Relaxed structures from a DFT study of CH3Br adsorbed on Si-terminated TiSi(210) (axes b < c < a)

They can include metastable forms and reference structures, such as a clean host or a free molecule. Learned potentials proposed many of the starting structures, and made any amorphous part.

A slab (BrCH3Si32Ti32), relaxed in rev-vdW-DF2 with the first 36 atoms held:
69
Lattice="10.9641 0 0 -4.5495 8.8918 0 0 0 25" pbc="T T F"
Si -0.157 1.901 6
Si 4.657 3.206 6
Si -2.432 6.347 6
Si 2.382 7.652 6
Ti 2.087 3.151 6.142
Ti 6.984 4.295 6.142
Ti -0.188 7.597 6.142
Ti 4.709 8.741 6.142
Ti 1.447 0.019 6.636
Ti 6.344 1.162 6.636
Ti -0.828 4.465 6.636
Ti 4.069 5.608 6.636
Si 3.774 1.107 6.778
Si 8.588 2.413 6.778
Si 1.499 5.553 6.778
Si 6.313 6.859 6.778
Si 8.401 0.67 8.426
Si 2.251 1.975 8.426
Si 6.126 5.116 8.426
Si -0.024 6.421 8.426
Ti -0.319 1.92 8.568
Ti 4.578 3.064 8.568
Ti -2.594 6.366 8.568
Ti 2.303 7.51 8.568
Ti 7.73 3.234 9.062
Ti 1.663 4.377 9.062
Ti 5.455 7.68 9.062
Ti -0.612 8.823 9.062
Si 6.182 1.181 9.204
Si -0.907 4.322 9.204
Si 3.907 5.627 9.204
Si -3.182 8.768 9.204
Si -0.155 0.744 10.852
Si 3.72 3.885 10.852
Si -2.43 5.19 10.852
Si 1.445 8.331 10.852
Ti 8.231 0.696 11.044
Ti 2.173 1.823 11.039
Ti 5.954 5.145 11.028
Ti -0.102 6.267 11.038
Ti 5.316 2.001 11.507
Ti -0.752 3.141 11.511
Ti 3.05 6.445 11.51
Ti -3.023 7.586 11.507
Si 7.619 3.139 11.625
Si 1.518 4.344 11.624
Si -0.755 8.792 11.622
Si 5.35 7.577 11.657
Ti 3.581 3.915 13.348
Ti -2.485 5.079 13.346
Ti -0.217 0.641 13.354
Ti 1.314 8.374 13.352
Si 1.304 2.726 13.531
Si 6.172 3.924 13.486
Si -0.963 7.176 13.521
Si 3.9 8.371 13.523
Ti 2.943 0.833 13.763
Ti 7.864 1.909 13.769
Ti 0.655 5.27 13.763
Ti 5.592 6.352 13.881
Si 5.237 1.849 14.188
Si -0.94 3.187 14.194
Si 2.929 6.293 14.172
Si -3.198 7.653 14.166
Br 5.344 5.951 16.516
H 7.629 4.931 16.839
H -3.294 6.716 17.147
C 7.148 5.776 17.342
H 6.983 5.592 18.407

A slab (BrCH3Si32Ti32), relaxed in rev-vdW-DF2 with the first 36 atoms held:
69
Lattice="10.9641 0 0 -4.5495 8.8918 0 0 0 25" pbc="T T F"
Si -0.157 1.901 6
Si 4.657 3.206 6
Si -2.432 6.347 6
Si 2.382 7.652 6
Ti 2.087 3.151 6.142
Ti 6.984 4.295 6.142
Ti -0.188 7.597 6.142
Ti 4.709 8.741 6.142
Ti 1.447 0.019 6.636
Ti 6.344 1.162 6.636
Ti -0.828 4.465 6.636
Ti 4.069 5.608 6.636
Si 3.774 1.107 6.778
Si 8.588 2.413 6.778
Si 1.499 5.553 6.778
Si 6.313 6.859 6.778
Si 8.401 0.67 8.426
Si 2.251 1.975 8.426
Si 6.126 5.116 8.426
Si -0.024 6.421 8.426
Ti -0.319 1.92 8.568
Ti 4.578 3.064 8.568
Ti -2.594 6.366 8.568
Ti 2.303 7.51 8.568
Ti 7.73 3.234 9.062
Ti 1.663 4.377 9.062
Ti 5.455 7.68 9.062
Ti -0.612 8.823 9.062
Si 6.182 1.181 9.204
Si -0.907 4.322 9.204
Si 3.907 5.627 9.204
Si -3.182 8.768 9.204
Si -0.155 0.744 10.852
Si 3.72 3.885 10.852
Si -2.43 5.19 10.852
Si 1.445 8.331 10.852
Ti 8.228 0.699 11.03
Ti 2.173 1.821 11.038
Ti 5.957 5.141 11.045
Ti -0.101 6.268 11.039
Ti 5.323 1.999 11.507
Ti -0.748 3.14 11.508
Ti 3.042 6.447 11.512
Ti -3.026 7.587 11.511
Si 1.52 4.345 11.624
Si 5.345 7.585 11.624
Si -0.756 8.79 11.623
Si 7.625 3.131 11.656
Ti -0.206 0.633 13.346
Ti 1.309 8.361 13.346
Ti 3.59 3.924 13.353
Ti -2.492 5.09 13.353
Si 1.313 2.73 13.526
Si 6.177 3.921 13.527
Si -0.968 7.173 13.531
Si 3.898 8.37 13.489
Ti 2.932 0.826 13.761
Ti 0.672 5.281 13.764
Ti 5.594 6.355 13.767
Ti 7.875 1.907 13.882
Si 5.212 1.84 14.162
Si -0.92 3.217 14.169
Si 2.966 6.292 14.192
Si -3.211 7.633 14.193
Br 8.166 1.661 16.554
H 2.26 8.443 16.781
H 5.792 1.01 17.124
C 6.742 0.504 17.315
H 6.965 0.406 18.381

A slab (BrCH3Si32Ti32), relaxed in rev-vdW-DF2 with the first 36 atoms held:
69
Lattice="10.9641 0 0 -4.5495 8.8918 0 0 0 25" pbc="T T F"
Si -0.157 1.901 6
Si 4.657 3.206 6
Si -2.432 6.347 6
Si 2.382 7.652 6
Ti 2.087 3.151 6.142
Ti 6.984 4.295 6.142
Ti -0.188 7.597 6.142
Ti 4.709 8.741 6.142
Ti 1.447 0.019 6.636
Ti 6.344 1.162 6.636
Ti -0.828 4.465 6.636
Ti 4.069 5.608 6.636
Si 3.774 1.107 6.778
Si 8.588 2.413 6.778
Si 1.499 5.553 6.778
Si 6.313 6.859 6.778
Si 8.401 0.67 8.426
Si 2.251 1.975 8.426
Si 6.126 5.116 8.426
Si -0.024 6.421 8.426
Ti -0.319 1.92 8.568
Ti 4.578 3.064 8.568
Ti -2.594 6.366 8.568
Ti 2.303 7.51 8.568
Ti 7.73 3.234 9.062
Ti 1.663 4.377 9.062
Ti 5.455 7.68 9.062
Ti -0.612 8.823 9.062
Si 6.182 1.181 9.204
Si -0.907 4.322 9.204
Si 3.907 5.627 9.204
Si -3.182 8.768 9.204
Si -0.155 0.744 10.852
Si 3.72 3.885 10.852
Si -2.43 5.19 10.852
Si 1.445 8.331 10.852
Ti 8.229 0.699 11.028
Ti 2.173 1.821 11.038
Ti 5.956 5.142 11.044
Ti -0.102 6.269 11.039
Ti 5.325 1.999 11.511
Ti -0.749 3.14 11.507
Ti 3.042 6.446 11.507
Ti -3.026 7.587 11.511
Si 1.52 4.346 11.622
Si 5.344 7.585 11.625
Si -0.757 8.79 11.624
Si 7.625 3.132 11.657
Ti -0.21 0.633 13.346
Ti 1.306 8.36 13.348
Ti 3.589 3.928 13.352
Ti -2.492 5.087 13.354
Si 1.311 2.73 13.521
Si 6.174 3.925 13.523
Si -0.971 7.172 13.531
Si 3.898 8.37 13.485
Ti 2.929 0.824 13.763
Ti 0.668 5.278 13.763
Ti 5.59 6.355 13.769
Ti 7.867 1.905 13.881
Si 5.204 1.847 14.172
Si -0.923 3.207 14.166
Si 2.962 6.295 14.188
Si -3.215 7.633 14.194
Br 7.623 1.497 16.515
H 9.909 0.477 16.816
H -1.014 2.257 17.148
C 9.429 1.314 17.333
H 9.269 1.116 18.396

A slab (BrCH3Si32Ti32), relaxed in rev-vdW-DF2 with the first 36 atoms held:
69
Lattice="10.9641 0 0 -4.5495 8.8918 0 0 0 25" pbc="T T F"
Si -0.157 1.901 6
Si 4.657 3.206 6
Si -2.432 6.347 6
Si 2.382 7.652 6
Ti 2.087 3.151 6.142
Ti 6.984 4.295 6.142
Ti -0.188 7.597 6.142
Ti 4.709 8.741 6.142
Ti 1.447 0.019 6.636
Ti 6.344 1.162 6.636
Ti -0.828 4.465 6.636
Ti 4.069 5.608 6.636
Si 3.774 1.107 6.778
Si 8.588 2.413 6.778
Si 1.499 5.553 6.778
Si 6.313 6.859 6.778
Si 8.401 0.67 8.426
Si 2.251 1.975 8.426
Si 6.126 5.116 8.426
Si -0.024 6.421 8.426
Ti -0.319 1.92 8.568
Ti 4.578 3.064 8.568
Ti -2.594 6.366 8.568
Ti 2.303 7.51 8.568
Ti 7.73 3.234 9.062
Ti 1.663 4.377 9.062
Ti 5.455 7.68 9.062
Ti -0.612 8.823 9.062
Si 6.182 1.181 9.204
Si -0.907 4.322 9.204
Si 3.907 5.627 9.204
Si -3.182 8.768 9.204
Si -0.155 0.744 10.852
Si 3.72 3.885 10.852
Si -2.43 5.19 10.852
Si 1.445 8.331 10.852
Ti 8.228 0.699 11.029
Ti 2.173 1.821 11.038
Ti 5.957 5.141 11.044
Ti -0.101 6.268 11.039
Ti 5.323 1.999 11.507
Ti -0.748 3.139 11.508
Ti 3.042 6.447 11.512
Ti -3.026 7.587 11.511
Si 1.519 4.345 11.624
Si 5.345 7.585 11.624
Si -0.756 8.79 11.623
Si 7.625 3.131 11.656
Ti -0.206 0.632 13.347
Ti 1.309 8.362 13.346
Ti 3.59 3.924 13.353
Ti -2.492 5.09 13.353
Si 1.313 2.73 13.526
Si 6.177 3.922 13.526
Si -0.968 7.173 13.531
Si 3.898 8.371 13.49
Ti 2.932 0.826 13.761
Ti 0.671 5.281 13.764
Ti 5.593 6.356 13.767
Ti 7.874 1.908 13.883
Si 5.211 1.84 14.161
Si -0.92 3.217 14.169
Si 2.966 6.293 14.193
Si -3.212 7.633 14.193
Br 8.163 1.669 16.554
H 2.213 8.482 16.807
H 5.776 1.075 17.132
C 6.715 0.551 17.329
H 6.937 0.462 18.395
